Relaxed surfaces of ThPd3Au4 (P4mm)

Miller indices refer to the conventional cell with roughly a = 4.2 Å, c = 8.2 Å. A slab's termination, or an adsorbate's site, needn't be the most stable one. Unless it was free, the lattice is the bulk crystal's, which may come from another functional.

A (001) slab (8 Au, 6 Pd and 2 Th atoms), relaxed in r2SCAN with the first 7 atoms held:
16
Lattice="4.2835 0 0 0 4.2835 0 0 0 29.5266" pbc="T T F"
Pd 2.142 0 11.898
Pd 0 2.142 11.898
Au 0 0 13.788
Au 2.142 2.142 13.755
Au 2.142 0 15.739
Au 0 2.142 15.739
Pd 2.142 2.142 17.806
Au 2.142 0 7.801
Au 0 2.142 7.801
Th 0 0 9.977
Pd 2.142 2.142 9.968
Th 0 0 17.985
Pd 2.142 0 19.825
Pd 0 2.142 19.825
Au 2.142 2.142 21.584
Au 0 0 21.741

A (113) slab (24 Au, 18 Pd and 6 Th atoms), relaxed in r2SCAN with the first 20 atoms held:
48
Lattice="6.0578 0 0 3.0289 12.0595 0 0 0 27.0941" pbc="T T F"
Au 3.029 7.726 11.293
Au 6.058 7.748 11.319
Au 4.543 10.171 11.793
Au 7.572 10.171 11.793
Pd 3.029 0.612 12.355
Th 6.058 0.712 12.469
Pd 1.514 3.082 12.881
Pd 4.543 3.082 12.881
Au 6.058 5.444 13.285
Au 3.029 5.465 13.31
Au 4.543 7.889 13.784
Au 7.572 7.889 13.784
Pd 3.029 10.39 14.346
Th 6.058 10.489 14.461
Pd 1.514 0.799 14.873
Pd 4.543 0.799 14.873
Au 3.029 3.161 15.276
Au 6.058 3.183 15.301
Au 1.514 5.607 15.776
Au 4.543 5.607 15.776
Au 1.506 2.835 7.874
Au 4.554 2.833 7.875
Th 6.058 5.472 8.431
Pd 3.03 5.158 8.486
Pd 4.505 7.569 8.977
Pd 7.611 7.569 8.978
Au 3.03 10.008 9.214
Au 6.058 9.916 9.287
Au 1.523 0.327 9.718
Au 4.537 0.327 9.716
Pd 6.059 2.844 10.365
Th 3.03 2.969 10.46
Pd 1.475 5.328 10.894
Pd 4.584 5.328 10.894
Pd 6.057 8.07 16.378
Th 3.028 8.197 16.595
Pd 4.441 10.717 16.74
Pd 7.672 10.716 16.741
Au 6.057 0.988 17.341
Au 3.026 0.813 17.511
Au 1.571 3.236 17.795
Au 4.482 3.236 17.795
Pd 3.025 5.63 18.239
Th 6.055 5.704 18.474
Au 6.055 10.149 18.823
Pd 4.5 7.883 19.014
Pd 7.611 7.885 19.012
Au 3.028 10.28 19.123
